Relaxed structures from a DFT study of interstitial H in amorphous In-Ga oxide (In:Ga = 2:1)

They can include metastable forms and reference structures, such as a clean host or a free molecule. Learned potentials proposed many of the starting structures, and made any amorphous part.

A periodic cell (Ga24HIn48O108, charge +1), relaxed in r2SCAN:
181
Lattice="13.2038 0 0 0 13.2038 0 0 0 13.2038" pbc="T T T"
O 12.212 0.452 0.023
In 4.079 5.526 0.025
In 2.411 1.489 0.139
O 11.018 3.007 0.059
O 0.025 5.695 0.104
O 8.473 7.462 0.06
In 7.278 9.079 0.059
In 5.486 2.466 0.344
In 7.67 5.428 0.283
O 9.897 5.424 0.503
O 8.883 0.577 0.567
Ga 4.694 10.844 0.569
O 5.794 4.436 0.74
O 2.902 10.351 0.716
In 12.406 10.156 0.814
Ga 12.358 2.064 1.001
In 10.582 12.705 0.961
In 10.315 7.413 1.089
Ga 1.877 11.856 1.112
O 8.327 3.326 1.186
O 12.171 8.194 1.196
Ga 2.831 8.597 1.298
O 3.617 2.622 1.442
O 6.203 0.896 1.543
O 6.705 6.517 1.938
O 2.655 0.095 2.011
In 0.087 6.51 1.961
O 3.782 5.317 2.103
O 0.507 11.206 2.103
In 10.093 4.194 2.226
O 7.303 9.37 2.234
O 10.91 11.031 2.175
O 5.086 11.178 2.347
O 11.737 0.647 2.467
In 7.993 1.489 2.501
O 1.455 8.063 2.478
O 11.994 3.162 2.58
O 11.399 5.963 2.625
O 4.103 8.372 2.623
Ga 2.856 3.719 2.75
Ga 5.643 5.191 2.695
O 9.582 8.223 2.925
In 9.037 10.4 2.885
In 4.812 13.138 2.864
Ga 7.868 7.448 3.018
O 8.704 12.632 2.993
O 1.442 5.198 3.128
O 1.483 2.471 3.237
O 8.791 5.68 3.452
O 9.489 2.497 3.567
O 6.682 3.902 3.576
In 3.047 6.778 3.608
In 12.417 12.126 3.572
Ga 2.062 0.815 3.708
In 5.512 9.558 3.692
Ga 11.113 1.69 3.911
H 8.995 12.782 3.907
O 6.303 0.71 4.212
In 0.13 3.848 4.171
In 0.8 9.136 4.225
O 3.827 3.361 4.341
O 4.868 5.976 4.278
In 10.586 6.568 4.487
O 3.557 0.133 4.559
O 6.997 8.073 4.565
O 12.498 10.444 4.694
O 0.801 13.15 4.728
In 5.719 2.582 4.878
Ga 8.032 4.601 4.879
O 9.627 10.459 4.896
O 11.188 0.011 4.984
O 12.291 7.915 4.955
O 6.631 10.962 4.981
O 2.341 10.228 5.096
O 1.925 7.517 5.232
O 12.11 2.48 5.314
O 12.161 5.236 5.25
Ga 11.161 9.359 5.507
Ga 5.679 6.928 5.62
O 4.73 8.549 5.598
Ga 6.799 12.706 5.598
O 9.593 5.097 5.804
O 8.442 0.325 5.898
O 7.538 3.052 5.925
In 7.924 9.493 5.91
O 1.396 4.406 6.022
O 9.75 8.002 5.992
O 7.107 5.799 6.137
In 2.464 12.126 6.108
In 3.428 4.239 6.211
In 0.343 6.471 6.2
In 12.711 0.698 6.439
Ga 3.124 9.041 6.374
In 9.996 12.165 6.396
In 11.09 3.962 6.744
O 4.934 2.856 6.865
O 4.634 5.799 6.947
Ga 8.384 1.851 7.13
O 11.2 10.285 7.13
O 5.962 13.101 7.236
O 8.474 11.045 7.326
O 3.015 0.597 7.382
In 8.836 6.602 7.418
O 3.361 10.647 7.399
O 0.749 12.351 7.422
O 10.156 2.273 7.518
Ga 4.687 1.162 7.708
O 0.494 1.948 7.8
Ga 0.987 3.692 7.806
In 6.253 4.488 7.765
O 2.652 7.971 7.832
O 7.686 8.465 7.768
O 11.322 12.971 7.885
O 12.694 4.677 7.972
O 13.089 7.381 7.967
O 10.143 5.132 8.336
O 2.646 4.238 8.44
In 9.699 9.6 8.486
In 12.565 11.242 8.543
O 7.531 3.066 8.566
O 8.357 0.574 8.668
In 3.765 6.388 8.767
In 7.234 11.947 8.817
O 7.477 5.817 8.923
In 1.558 0.496 8.971
Ga 1.225 8.065 9.084
O 5.754 10.443 9.079
Ga 3.933 10.691 9.103
In 11.782 6.157 9.239
O 10.08 7.691 9.185
In 10.416 1.14 9.329
Ga 6.798 8.889 9.392
O 4.922 1.685 9.498
O 0.653 9.775 9.535
O 5.294 7.676 9.638
O 5.052 4.85 9.667
In 8.874 4.46 9.861
O 8.266 10.335 9.922
O 11.135 10.405 9.871
O 3.128 12.322 9.856
In 7.149 1.702 10.081
In 3.59 3.346 10.281
O 2.438 7.069 10.269
O 0.181 12.403 10.306
O 1.852 2.06 10.401
Ga 6.394 6.175 10.546
O 12.148 1.579 10.558
O 9.256 2.544 10.622
O 13.024 7.222 10.602
O 3.303 9.875 10.641
O 6.57 12.882 10.65
O 7.586 7.856 10.806
O 13.006 4.425 10.912
In 4.506 0.092 11.045
O 10.311 5.803 10.978
Ga 9.404 7.493 11.006
O 10.199 12.966 10.951
In 12.301 9.104 11.061
Ga 0.27 2.663 11.191
In 1.657 11.097 11.167
In 9.665 10.916 11.407
O 7.534 4.913 11.469
In 4.114 8.186 11.472
Ga 12.022 13.09 11.475
In 1.243 5.957 11.644
O 2.844 4.574 11.869
O 10.402 8.733 11.971
O 4.071 1.88 12.06
O 5.403 6.63 12.105
O 7.005 1.799 12.192
In 11.53 4.866 12.425
O 0.516 9.847 12.403
O 11.329 11.341 12.644
In 9.089 2.381 12.673
O 1.988 12.675 12.671
In 7.137 12.862 12.828
O 5.319 9.404 12.862
O 5.055 12.405 12.909
O 8.168 11.009 12.972
O 0.647 2.534 13.096
O 2.849 7.379 13.115

A periodic cell (Ga24HIn48O108, charge +1), relaxed in HSE06:
181
Lattice="13.2038 0 0 0 13.2038 0 0 0 13.2038" pbc="T T T"
O 11.011 3.034 0.019
In 4.082 5.535 0.028
In 2.405 1.496 0.146
O 0.029 5.723 0.085
O 8.479 7.502 0.103
In 7.297 9.116 0.106
In 7.673 5.46 0.279
In 5.469 2.475 0.357
O 8.877 0.578 0.545
O 9.902 5.445 0.517
Ga 4.706 10.861 0.588
O 5.799 4.445 0.737
O 2.914 10.368 0.742
In 12.394 10.156 0.79
In 10.58 12.708 0.931
Ga 12.332 2.077 0.968
In 10.309 7.413 1.134
Ga 1.878 11.871 1.099
O 8.346 3.336 1.176
O 12.154 8.201 1.177
Ga 2.839 8.613 1.319
O 3.583 2.663 1.422
O 6.17 0.965 1.615
In 0.091 6.518 1.943
O 2.651 0.109 2.005
O 6.734 6.514 1.952
O 0.466 11.258 2.036
O 3.79 5.327 2.104
O 10.872 11.043 2.139
In 10.092 4.204 2.228
O 7.314 9.408 2.259
O 11.719 0.639 2.446
In 8.014 1.497 2.45
O 5.085 11.188 2.369
O 1.447 8.066 2.48
O 11.986 3.162 2.551
O 11.416 5.974 2.641
Ga 5.647 5.205 2.698
O 4.089 8.398 2.66
Ga 2.855 3.724 2.769
O 9.579 8.233 2.944
In 9.04 10.42 2.907
In 4.81 13.133 2.906
Ga 7.882 7.446 3.043
O 8.654 12.649 3.009
O 1.432 5.184 3.111
O 1.498 2.469 3.287
O 9.49 2.484 3.534
O 8.816 5.679 3.471
In 12.395 12.112 3.548
O 6.684 3.933 3.598
In 3.05 6.772 3.6
Ga 2.029 0.786 3.705
In 5.526 9.562 3.703
Ga 11.101 1.667 3.895
H 8.9 12.813 3.929
In 0.116 3.833 4.156
O 6.226 0.695 4.293
O 4.875 6.009 4.263
In 0.796 9.088 4.265
O 3.848 3.39 4.356
In 10.601 6.551 4.509
O 3.498 0.07 4.556
O 6.998 8.081 4.571
O 12.455 10.381 4.581
O 0.759 13.127 4.709
In 5.736 2.603 4.883
Ga 8.031 4.615 4.896
O 9.611 10.458 4.906
O 12.292 7.89 5.005
O 6.616 10.953 5.02
O 11.179 13.196 4.968
O 1.921 7.471 5.212
O 2.285 10.201 5.172
O 12.089 2.464 5.292
O 12.165 5.207 5.26
Ga 11.149 9.347 5.498
Ga 5.674 6.925 5.623
O 4.742 8.554 5.615
Ga 6.775 12.698 5.638
O 9.597 5.103 5.819
O 8.424 0.313 5.918
O 7.549 3.054 5.925
In 7.92 9.494 5.921
O 1.395 4.398 6.029
O 9.744 7.998 5.985
In 2.469 12.114 6.131
In 3.421 4.215 6.239
O 7.103 5.804 6.151
In 0.36 6.437 6.18
In 12.71 0.683 6.415
Ga 3.158 9.062 6.409
In 9.989 12.165 6.385
In 11.076 3.949 6.748
O 4.942 2.846 6.869
O 4.627 5.782 6.95
Ga 8.374 1.85 7.138
O 11.218 10.285 7.109
O 8.492 11.042 7.335
O 5.966 13.089 7.286
O 3.036 0.573 7.403
In 8.839 6.605 7.425
O 3.407 10.663 7.418
O 0.755 12.345 7.418
O 10.14 2.276 7.529
Ga 4.697 1.163 7.731
O 0.523 1.915 7.753
Ga 0.979 3.667 7.795
In 6.246 4.492 7.779
O 2.674 7.972 7.832
O 7.695 8.465 7.766
O 11.323 12.969 7.857
O 12.659 4.593 8.004
O 13.143 7.287 7.971
O 10.134 5.133 8.343
O 2.637 4.21 8.43
In 9.722 9.606 8.47
In 12.573 11.244 8.529
O 7.511 3.062 8.57
O 8.351 0.579 8.681
In 3.792 6.41 8.773
In 7.254 11.944 8.828
O 7.478 5.806 8.922
In 1.566 0.494 8.962
O 10.102 7.692 9.143
Ga 1.24 8.048 9.073
O 5.779 10.445 9.111
Ga 3.962 10.704 9.128
In 11.794 6.126 9.226
In 10.409 1.131 9.316
Ga 6.822 8.888 9.395
O 4.917 1.701 9.518
O 0.656 9.755 9.509
O 5.043 4.86 9.662
O 5.307 7.686 9.653
O 11.16 10.399 9.844
In 8.872 4.459 9.86
O 8.294 10.329 9.909
O 3.15 12.324 9.88
In 7.144 1.708 10.084
In 3.575 3.357 10.273
O 2.442 7.061 10.263
O 0.196 12.397 10.292
O 1.841 2.07 10.377
O 12.148 1.568 10.523
O 9.236 2.544 10.622
Ga 6.407 6.186 10.551
O 13.017 7.206 10.589
O 3.308 9.873 10.648
O 6.563 12.895 10.642
O 7.615 7.837 10.784
O 13.004 4.418 10.929
O 10.212 12.939 10.909
O 10.318 5.806 10.968
Ga 9.432 7.501 10.955
In 12.318 9.093 11.029
In 4.508 0.109 11.065
Ga 0.257 2.653 11.178
In 1.661 11.096 11.157
In 9.691 10.894 11.388
Ga 12.019 13.085 11.446
O 7.551 4.932 11.477
In 4.132 8.201 11.492
In 1.24 5.938 11.617
O 2.858 4.595 11.861
O 10.41 8.747 11.911
O 4.06 1.88 12.075
O 5.4 6.631 12.101
O 6.992 1.796 12.201
In 11.529 4.896 12.425
O 0.5 9.863 12.375
O 11.329 11.348 12.633
In 9.078 2.399 12.666
O 2.004 12.682 12.661
In 7.157 12.857 12.777
O 5.344 9.422 12.885
O 8.178 11.018 12.933
O 5.095 12.412 12.919
O 0.638 2.509 13.078
O 2.89 7.406 13.132
O 12.163 0.48 13.189

A periodic cell (Ga24In48O108), relaxed in r2SCAN:
180
Lattice="13.2038 0 0 0 13.2038 0 0 0 13.2038" pbc="T T T"
In 4.065 5.533 0.03
O 12.081 0.413 0.069
O 11.006 3.028 0.089
O 0.067 5.664 0.124
O 8.426 7.46 0.086
In 7.251 9.085 0.108
In 2.407 1.481 0.17
In 7.665 5.427 0.301
In 5.498 2.475 0.388
O 8.872 0.635 0.471
O 9.952 5.486 0.487
Ga 4.691 10.85 0.57
O 2.901 10.349 0.706
O 5.756 4.455 0.753
In 12.422 10.166 0.855
Ga 12.306 2.017 1.024
In 10.308 7.467 1.048
O 8.302 3.465 1.134
O 12.193 8.176 1.144
In 10.462 12.644 1.103
Ga 1.885 11.841 1.16
Ga 2.836 8.6 1.299
O 3.615 2.608 1.482
O 6.212 0.881 1.558
O 6.671 6.539 1.946
O 2.647 0.095 2.045
In 0.072 6.517 1.967
O 3.749 5.325 2.112
In 10.068 4.192 2.194
O 0.58 11.128 2.198
O 7.29 9.358 2.267
O 11.04 10.942 2.279
O 5.066 11.178 2.355
O 11.792 0.631 2.508
O 1.455 8.069 2.477
In 8.042 1.173 2.61
O 11.959 3.152 2.602
O 4.097 8.383 2.635
Ga 5.617 5.218 2.703
O 11.41 5.941 2.652
O 8.869 12.475 2.686
Ga 2.844 3.727 2.772
O 9.583 8.238 2.909
In 9.056 10.427 2.931
In 4.8 13.142 2.866
Ga 7.863 7.466 3.004
O 1.423 5.213 3.164
O 1.47 2.49 3.269
O 8.779 5.698 3.438
O 9.461 2.422 3.493
O 6.646 3.954 3.609
In 3.025 6.793 3.61
In 12.427 12.102 3.611
Ga 2.07 0.842 3.74
In 5.523 9.56 3.696
Ga 11.098 1.673 3.918
O 6.347 0.684 4.201
In 0.086 3.866 4.172
In 0.83 9.207 4.193
O 4.838 6.002 4.288
O 3.828 3.361 4.352
In 10.578 6.573 4.477
O 3.588 0.187 4.578
O 7.006 8.068 4.579
O 12.578 10.493 4.847
O 0.833 13.156 4.769
In 5.729 2.57 4.864
Ga 8.011 4.616 4.863
O 12.309 7.941 4.905
O 9.671 10.426 4.941
O 11.222 0.018 5.014
O 6.667 10.962 4.973
O 2.401 10.261 5.076
O 1.936 7.578 5.235
O 12.083 2.493 5.327
O 12.158 5.263 5.293
Ga 11.205 9.359 5.544
Ga 5.675 6.937 5.624
O 4.749 8.569 5.626
Ga 6.83 12.695 5.614
O 9.585 5.071 5.773
O 8.434 0.357 5.934
O 7.526 3.061 5.928
In 7.944 9.483 5.914
O 1.385 4.436 6.045
O 9.775 7.974 6.005
O 7.1 5.808 6.142
In 2.449 12.135 6.124
In 3.417 4.227 6.219
In 0.355 6.518 6.168
In 9.977 12.171 6.349
Ga 3.126 9.05 6.376
In 12.704 0.699 6.462
In 11.077 3.962 6.749
O 4.929 2.842 6.857
O 4.624 5.792 6.95
Ga 8.371 1.864 7.148
O 11.204 10.256 7.18
O 5.948 13.086 7.233
O 8.468 11.057 7.324
O 3.01 0.587 7.402
In 8.825 6.597 7.408
O 3.331 10.648 7.424
O 10.141 2.281 7.546
O 0.739 12.349 7.465
Ga 4.683 1.157 7.709
O 0.506 1.947 7.803
Ga 0.974 3.703 7.82
In 6.244 4.486 7.758
O 2.646 7.972 7.835
O 7.69 8.467 7.771
O 11.297 12.958 7.884
O 12.655 4.625 8.031
O 13.096 7.355 7.969
O 10.118 5.14 8.318
O 2.639 4.23 8.455
In 9.692 9.6 8.501
O 7.511 3.064 8.569
In 12.537 11.247 8.582
O 8.333 0.579 8.688
In 3.76 6.386 8.771
In 7.23 11.949 8.826
O 7.465 5.811 8.916
In 1.547 0.492 8.993
Ga 1.218 8.067 9.089
O 5.741 10.446 9.087
Ga 3.919 10.697 9.122
In 11.768 6.15 9.234
O 10.081 7.685 9.189
In 10.401 1.123 9.337
Ga 6.795 8.891 9.395
O 4.906 1.685 9.502
O 5.286 7.683 9.633
O 0.637 9.765 9.559
O 5.043 4.847 9.669
In 8.867 4.452 9.854
O 8.249 10.322 9.919
O 11.121 10.373 9.916
O 3.116 12.326 9.888
In 7.138 1.708 10.094
In 3.581 3.34 10.296
O 2.431 7.066 10.271
O 1.84 2.047 10.424
O 0.147 12.396 10.35
Ga 6.393 6.174 10.547
O 12.119 1.563 10.594
O 9.24 2.541 10.625
O 13.014 7.207 10.609
O 3.285 9.878 10.654
O 6.559 12.884 10.659
O 7.586 7.835 10.79
O 13.018 4.402 10.939
O 10.185 12.912 10.906
O 10.319 5.774 10.96
Ga 9.398 7.46 10.994
In 4.505 0.109 11.061
In 12.29 9.082 11.101
Ga 0.252 2.634 11.221
In 1.641 11.106 11.192
In 9.637 10.896 11.429
O 7.54 4.929 11.47
In 4.107 8.188 11.471
Ga 11.959 13.075 11.523
In 1.241 5.944 11.643
O 2.839 4.566 11.879
O 10.39 8.669 12.001
O 4.058 1.884 12.091
O 5.384 6.628 12.093
O 6.956 1.834 12.186
In 11.549 4.871 12.441
O 0.497 9.865 12.425
In 9.053 2.45 12.684
O 11.235 11.303 12.73
O 1.949 12.668 12.721
In 7.138 12.883 12.84
O 5.298 9.397 12.874
O 8.11 10.995 12.937
O 5.045 12.414 12.92
O 0.613 2.466 13.123
O 2.847 7.384 13.116

A periodic cell (Ga24HIn48O108, charge -1), relaxed in r2SCAN:
181
Lattice="13.2038 0 0 0 13.2038 0 0 0 13.2038" pbc="T T T"
O 10.981 3.11 0.049
In 4.13 5.517 0.02
O 0.047 5.761 0.157
In 7.215 12.536 0.188
O 11.949 0.43 0.262
In 2.381 1.411 0.272
In 5.442 2.425 0.32
In 7.73 5.322 0.294
Ga 4.669 10.807 0.616
O 5.798 4.388 0.745
O 10.067 5.581 0.665
O 2.881 10.34 0.702
In 10.246 7.653 0.838
Ga 12.284 2.101 0.915
In 12.37 10.229 0.891
O 8.439 3.376 1.225
Ga 2.845 8.571 1.245
In 10.229 12.7 1.158
Ga 1.898 11.79 1.33
O 12.114 8.243 1.369
O 3.578 2.602 1.52
O 6.345 1.001 1.562
O 6.791 6.391 1.917
In 0.061 6.572 2.012
O 8.291 12.027 1.966
O 3.789 5.32 2.08
O 2.702 0.023 2.191
O 7.215 9.163 2.181
In 10.171 4.235 2.268
O 0.66 10.88 2.312
O 11.034 11.117 2.316
O 1.505 8.042 2.447
O 5.062 11.192 2.39
H 12.948 0.36 2.539
O 9.874 0.979 2.623
O 11.908 2.799 2.625
O 4.117 8.402 2.581
Ga 5.672 5.106 2.688
In 7.958 1.852 2.803
Ga 2.804 3.783 2.796
O 9.598 8.226 2.79
In 9.011 10.331 2.828
In 4.973 13.191 2.841
O 11.74 5.534 2.985
Ga 7.892 7.398 3.013
O 1.448 5.249 3.19
O 1.458 2.57 3.374
O 6.66 3.72 3.545
O 8.848 5.753 3.517
In 3.111 6.791 3.574
In 12.55 12.197 3.583
In 5.57 9.525 3.667
Ga 2.2 0.966 3.82
Ga 10.853 1.782 4.015
O 9.396 3.089 3.987
In 0.88 9.317 4.072
O 6.562 0.74 4.165
In 13.165 3.997 4.15
O 5.001 6.099 4.165
O 3.84 3.651 4.364
O 3.936 0.808 4.456
In 10.642 6.571 4.559
O 7.078 8.088 4.582
O 12.358 8.025 4.824
O 9.71 10.48 4.831
O 11.321 0.116 4.95
In 5.518 2.46 4.882
Ga 8.176 4.446 4.876
O 12.652 10.608 4.865
O 6.728 10.993 4.909
O 1.107 13.199 4.948
O 2.466 10.283 5.075
O 2.001 7.655 5.155
O 12.039 2.594 5.347
O 12.188 5.374 5.54
Ga 11.258 9.443 5.487
Ga 5.755 6.924 5.607
O 4.784 8.547 5.613
Ga 6.976 12.723 5.561
O 8.571 0.409 5.897
O 9.602 5.152 5.889
In 8.006 9.523 5.868
O 7.389 3.046 6.017
O 9.841 8.053 6.012
O 1.349 4.545 6.136
O 7.135 5.763 6.104
In 0.464 6.656 6.178
In 3.364 4.262 6.283
Ga 3.134 8.971 6.346
In 2.344 11.999 6.296
In 10.075 12.203 6.325
In 12.79 0.783 6.435
In 11.096 4.008 6.837
O 4.824 2.82 6.886
O 4.65 5.796 6.915
Ga 8.354 1.865 7.186
O 11.211 10.332 7.152
O 8.493 11.105 7.241
O 6.045 13.15 7.159
In 8.811 6.6 7.4
O 3.098 0.4 7.456
O 3.241 10.5 7.52
O 10.118 2.335 7.567
O 0.718 12.351 7.592
Ga 4.719 1.124 7.73
In 6.277 4.443 7.686
O 7.683 8.479 7.713
O 0.674 1.955 7.752
O 2.534 7.833 7.751
O 11.365 13.048 7.825
Ga 0.965 3.754 7.877
O 13.048 7.338 7.997
O 12.59 4.464 8.288
O 10.101 5.168 8.382
In 9.705 9.577 8.443
O 2.641 4.284 8.5
O 7.495 3.053 8.63
O 8.385 0.579 8.673
In 3.755 6.358 8.748
In 12.48 11.316 8.69
In 7.246 11.969 8.779
O 7.444 5.807 8.889
In 1.603 0.484 9.045
Ga 1.186 8.055 9.106
O 5.72 10.471 9.051
O 10.04 7.688 9.225
Ga 3.901 10.698 9.184
In 10.468 1.178 9.326
In 11.744 6.159 9.277
Ga 6.778 8.921 9.332
O 4.883 1.675 9.517
O 5.248 7.702 9.589
O 0.63 9.762 9.595
O 5.052 4.855 9.664
O 8.264 10.335 9.806
In 8.846 4.428 9.858
O 11.098 10.293 9.916
O 3.131 12.319 9.997
In 7.199 1.659 10.148
In 3.612 3.329 10.291
O 2.433 7.069 10.262
O 1.842 2.089 10.394
Ga 6.387 6.181 10.503
O 0.17 12.397 10.457
O 9.311 2.539 10.625
O 13.026 7.201 10.635
O 6.584 12.877 10.596
O 12.137 1.557 10.719
O 7.53 7.885 10.735
O 3.263 9.877 10.709
O 10.378 12.802 10.664
O 13.066 4.432 11.031
O 10.296 5.789 11.012
Ga 9.33 7.456 11.027
In 4.629 0.07 11.101
In 12.297 9.08 11.114
Ga 0.281 2.662 11.223
In 1.637 11.1 11.297
In 4.073 8.151 11.43
In 9.581 10.989 11.371
O 7.571 4.989 11.454
Ga 11.946 13.048 11.64
In 1.281 5.963 11.693
O 2.885 4.562 11.882
O 10.436 8.606 12.047
O 3.982 1.779 12.124
O 6.948 2.106 12.143
O 5.415 6.654 12.084
In 11.551 4.944 12.453
O 0.465 9.829 12.495
In 9.049 2.326 12.681
O 7.999 10.676 12.701
O 11.222 11.339 12.7
O 8.959 0.306 12.933
O 5.172 9.321 12.919
O 1.815 12.635 12.897
O 5.117 12.384 13.02
O 0.631 2.462 13.123
O 2.829 7.332 13.081
O 8.414 7.332 13.068
In 7.117 8.862 13.202

A periodic cell (Ga24HIn48O108, charge -1), relaxed in HSE06:
181
Lattice="13.2038 0 0 0 13.2038 0 0 0 13.2038" pbc="T T T"
O 10.976 3.115 0.004
In 4.125 5.52 0.018
In 7.131 8.898 0.044
O 0.043 5.78 0.132
In 7.225 12.529 0.215
O 11.934 0.433 0.266
In 2.38 1.4 0.284
In 5.437 2.432 0.316
In 7.719 5.341 0.284
Ga 4.669 10.81 0.622
O 5.792 4.393 0.738
O 10.073 5.588 0.655
O 2.888 10.338 0.727
In 10.243 7.65 0.818
Ga 12.265 2.114 0.886
In 12.358 10.226 0.886
O 8.448 3.396 1.216
In 10.222 12.71 1.167
Ga 2.849 8.57 1.264
Ga 1.89 11.785 1.333
O 12.105 8.242 1.35
O 3.564 2.61 1.514
O 6.338 1.018 1.569
O 6.813 6.376 1.935
In 0.057 6.571 1.989
O 8.304 11.995 1.958
O 3.793 5.323 2.078
O 2.684 0.022 2.192
O 7.204 9.177 2.204
In 10.162 4.263 2.271
O 0.644 10.875 2.299
O 11.03 11.124 2.311
O 5.062 11.206 2.397
O 1.495 8.034 2.452
H 12.925 0.354 2.581
O 9.844 0.97 2.643
O 11.888 2.803 2.598
O 4.101 8.415 2.614
Ga 5.67 5.11 2.688
O 9.585 8.244 2.748
In 7.952 1.886 2.796
Ga 2.805 3.779 2.804
In 9.029 10.325 2.837
In 4.985 13.198 2.846
O 11.745 5.542 2.979
Ga 7.902 7.403 3.022
O 1.441 5.237 3.171
O 1.461 2.568 3.393
O 6.659 3.724 3.546
O 8.871 5.769 3.537
In 3.107 6.783 3.573
In 12.529 12.171 3.586
In 5.577 9.531 3.671
Ga 2.194 0.956 3.824
Ga 10.848 1.779 4.002
O 9.397 3.103 3.97
In 13.157 3.983 4.125
In 0.874 9.29 4.089
O 6.566 0.753 4.17
O 4.996 6.107 4.16
O 3.943 0.832 4.424
O 3.847 3.664 4.369
In 10.659 6.549 4.58
O 7.085 8.097 4.588
O 12.356 8.007 4.847
O 9.701 10.469 4.84
O 12.637 10.575 4.843
In 5.52 2.469 4.878
Ga 8.185 4.448 4.885
O 6.719 10.998 4.932
O 11.321 0.106 4.959
O 1.121 13.193 4.972
O 2.425 10.265 5.118
O 2 7.628 5.155
O 12.03 2.585 5.33
O 12.2 5.342 5.527
Ga 11.248 9.427 5.501
Ga 5.757 6.923 5.598
O 4.79 8.548 5.613
Ga 6.97 12.735 5.566
O 8.568 0.401 5.92
O 9.611 5.146 5.901
In 8.001 9.531 5.875
O 7.395 3.05 6.017
O 9.843 8.037 6
O 1.368 4.548 6.14
O 7.138 5.766 6.104
In 0.466 6.628 6.161
In 3.374 4.265 6.287
In 2.326 11.983 6.325
In 10.072 12.204 6.333
In 12.786 0.779 6.431
Ga 3.149 8.973 6.358
In 11.095 3.997 6.841
O 4.825 2.817 6.874
O 4.657 5.789 6.919
Ga 8.354 1.867 7.195
O 11.209 10.33 7.157
O 8.502 11.103 7.249
O 6.045 13.162 7.164
In 8.814 6.601 7.398
O 3.104 0.383 7.464
O 3.267 10.508 7.528
O 10.115 2.339 7.586
O 0.713 12.351 7.614
Ga 4.715 1.13 7.735
O 0.68 1.947 7.734
In 6.281 4.448 7.686
O 7.702 8.485 7.713
O 2.567 7.845 7.763
O 11.364 13.046 7.824
Ga 0.967 3.747 7.862
O 13.087 7.297 7.987
O 12.589 4.452 8.276
O 10.104 5.174 8.382
O 2.638 4.28 8.494
In 9.709 9.587 8.45
O 7.482 3.051 8.629
O 8.383 0.584 8.683
In 12.477 11.318 8.7
In 3.776 6.371 8.752
In 7.249 11.972 8.779
O 7.452 5.797 8.879
In 1.612 0.488 9.037
Ga 1.2 8.047 9.097
O 5.732 10.47 9.062
O 10.063 7.696 9.201
Ga 3.914 10.7 9.198
In 10.457 1.169 9.334
In 11.753 6.155 9.256
Ga 6.791 8.921 9.331
O 4.853 1.696 9.518
O 5.257 7.71 9.6
O 0.622 9.745 9.584
O 5.051 4.864 9.652
O 8.277 10.345 9.806
In 8.847 4.429 9.851
O 11.105 10.294 9.922
O 3.139 12.317 10.011
In 7.19 1.668 10.144
In 3.6 3.344 10.27
O 2.438 7.064 10.261
O 1.838 2.091 10.376
Ga 6.395 6.186 10.5
O 0.166 12.386 10.466
O 9.297 2.545 10.62
O 13.025 7.189 10.618
O 6.552 12.903 10.551
O 12.135 1.543 10.712
O 7.555 7.867 10.707
O 3.26 9.874 10.715
O 10.367 12.805 10.68
O 13.072 4.417 11.037
O 10.306 5.79 10.996
Ga 9.348 7.454 10.993
In 4.624 0.082 11.107
In 12.303 9.064 11.098
Ga 0.279 2.647 11.217
In 1.633 11.1 11.294
In 4.08 8.156 11.442
In 9.588 10.986 11.371
O 7.589 5.008 11.451
Ga 11.938 13.044 11.646
In 1.279 5.946 11.669
O 2.895 4.571 11.869
O 10.446 8.585 12.03
O 3.976 1.761 12.146
O 6.935 2.13 12.13
O 5.399 6.642 12.069
In 11.55 4.951 12.439
O 0.436 9.852 12.476
In 9.032 2.342 12.672
O 7.998 10.688 12.686
O 11.197 11.343 12.719
O 5.187 9.321 12.937
O 1.83 12.625 12.9
O 8.938 0.338 12.973
O 5.153 12.366 13.009
O 0.63 2.434 13.113
O 2.85 7.344 13.093
O 8.396 7.355 13.088
